Relaxed structures: P-3m1 ZrSe2(0001) on C2/c BiO2(111)

4 cells of ZrSe2(0001) on 1 of BiO2(111), with [1-100] along [1-10]; the film is strained by +3.5% and −1.7% in the plane and +0.1% along its normal. The learned potential PET-MAD placed the film on the substrate, for up to three pairs of terminations. DFT then relaxed up to 6 Å on each side of the interface, with the rest of the substrate held and the rest of the film rigid, and the same atoms of each slab alone.

The interface (24 Bi, 48 O, 32 Se and 16 Zr atoms), relaxed in r2SCAN+rVV10:
120
Lattice="6.6965 0 0 -0.3622 7.5821 0 0 0 56" pbc="T T F"
O 0.992 4.728 6.86
O 4.366 3.745 7.053
O 0.344 1.889 7.302
O 4.569 0.092 7.645
Bi 6.229 3.757 7.932
O 1.498 7.317 7.884
Bi 3.258 1.812 8.051
Bi 2.557 5.417 8.143
Bi 6.547 0.064 8.201
O 5.787 5.639 8.915
O 5.105 2.527 9.237
O 1.482 3.647 9.285
O 0.042 0.521 10.196
O 3.192 1.213 10.199
O 1.999 5.986 10.524
O 3.674 3.929 11.3
Bi 1.809 0.25 11.406
Bi 5 2.181 11.352
Bi 1.601 4.028 11.379
O 6.225 4.139 11.416
Bi 4.911 5.876 11.424
O 1.175 2.095 12.182
O 0.023 6.814 12.52
O 3.507 0.025 12.667
O 1.732 4.617 13.411
O 4.854 5.412 13.558
O 4.064 2.547 13.896
O 5.693 0.49 14.653
Bi 3.616 0.61 14.697
O 1.538 0.73 14.74
Bi 0.204 2.458 14.743
Bi 3.435 4.401 14.697
Bi -0.032 6.344 14.651
O 2.805 6.254 15.497
O 2.015 3.39 15.835
O 5.137 4.184 15.982
O 3.725 1.194 16.726
O 0.15 1.988 16.874
O 5.694 6.706 17.211
Bi 5.427 0.977 18.012
Bi 1.96 2.92 17.966
O 0.627 4.648 17.969
Bi 5.246 4.768 18.012
O 3.168 4.888 18.055
Bi 1.834 6.616 18.058
O 4.797 2.83 18.812
O 3.645 7.548 19.15
O 0.432 0.76 19.298
O 5.354 5.352 20.041
O 1.78 6.146 20.189
O 0.99 3.282 20.526
O 2.564 1.24 21.29
Bi 0.488 1.39 21.301
Bi 0.38 5.126 21.326
Bi 3.52 7.083 21.28
O 5.115 1.445 21.359
Bi 3.808 3.195 21.504
O 6.327 6.971 22.143
O 5.808 3.915 22.403
O 2 4.958 22.663
O 0.554 1.744 23.374
O 3.829 2.703 23.609
O 2.635 7.546 23.782
O 4.396 5.408 24.094
Bi 5.471 7.247 24.288
Bi 5.792 3.737 24.538
Bi 2.316 1.694 24.609
O 0.107 5.714 24.698
Bi 2.298 5.516 24.774
O 1.581 3.44 25.305
O 0.717 0.853 26.005
O 3.501 1.209 26.339
Se 4.736 3.546 27.628
Se 4.688 6.7 27.648
Se 0.993 1.307 27.697
Se 1.119 5.202 27.846
Zr 3.623 1.259 28.251
Zr 3.277 5.131 29.337
Zr -0.017 3.309 29.399
Zr -0.073 6.972 29.52
Se 2.398 2.911 30.412
Se 2.293 7.161 30.634
Se 5.615 1.306 30.657
Se 5.528 5.064 30.973
Se 1.296 1.233 33.821
Se 4.554 3.128 33.821
Se 1.115 5.024 33.821
Se 4.373 6.919 33.821
Zr 3.517 1.213 35.376
Zr 0.078 3.108 35.376
Zr 3.336 5.004 35.376
Zr -0.103 6.899 35.376
Se 5.746 1.195 36.93
Se 2.307 3.09 36.93
Se 5.565 4.986 36.93
Se 2.126 6.881 36.93
Se 1.296 1.233 40.017
Se 4.554 3.128 40.017
Se 1.115 5.024 40.017
Se 4.373 6.919 40.017
Zr 3.517 1.213 41.572
Zr 0.078 3.108 41.572
Zr 3.336 5.004 41.572
Zr -0.103 6.899 41.572
Se 5.746 1.195 43.127
Se 2.307 3.09 43.127
Se 5.565 4.986 43.127
Se 2.126 6.881 43.127
Se 1.276 1.17 46.112
Se 4.534 3.066 46.112
Se 1.095 4.961 46.112
Se 4.353 6.857 46.112
Zr 3.496 1.152 47.657
Zr 0.058 3.048 47.657
Zr 3.315 4.943 47.657
Zr -0.123 6.839 47.657
Se 5.717 1.117 49.202
Se 2.278 3.013 49.202
Se 5.536 4.908 49.202
Se 2.097 6.804 49.202

The strained slab of P-3m1 ZrSe2(0001) alone (32 Se and 16 Zr atoms), relaxed in r2SCAN+rVV10:
48
Lattice="6.6965 0 0 -0.3622 7.5821 0 0 0 34.56" pbc="T T F"
Se 1.363 1.309 6.54
Se 4.622 3.204 6.539
Se 1.182 5.1 6.539
Se 4.439 6.997 6.54
Zr 3.588 1.278 8.088
Zr 0.152 3.171 8.089
Zr 3.408 5.068 8.082
Zr -0.031 6.963 8.086
Se 5.809 1.26 9.632
Se 2.369 3.158 9.632
Se 5.626 5.051 9.628
Se 2.189 6.947 9.629
Se 1.337 1.224 12.64
Se 4.595 3.12 12.64
Se 1.156 5.015 12.64
Se 4.414 6.911 12.64
Zr 3.558 1.204 14.195
Zr 0.119 3.1 14.195
Zr 3.377 4.995 14.195
Zr -0.062 6.891 14.195
Se 5.787 1.186 15.749
Se 2.349 3.082 15.749
Se 5.606 4.977 15.749
Se 2.168 6.873 15.749
Se 1.337 1.224 18.836
Se 4.595 3.12 18.836
Se 1.156 5.015 18.836
Se 4.414 6.911 18.836
Zr 3.558 1.204 20.391
Zr 0.119 3.1 20.391
Zr 3.377 4.995 20.391
Zr -0.062 6.891 20.391
Se 5.787 1.186 21.946
Se 2.349 3.082 21.946
Se 5.606 4.977 21.946
Se 2.168 6.873 21.946
Se 1.317 1.162 24.931
Se 4.575 3.058 24.931
Se 1.137 4.953 24.931
Se 4.394 6.848 24.931
Zr 3.538 1.144 26.476
Zr 0.099 3.039 26.476
Zr 3.357 4.935 26.476
Zr -0.082 6.831 26.476
Se 5.758 1.109 28.021
Se 2.319 3.004 28.021
Se 5.577 4.9 28.021
Se 2.138 6.795 28.021
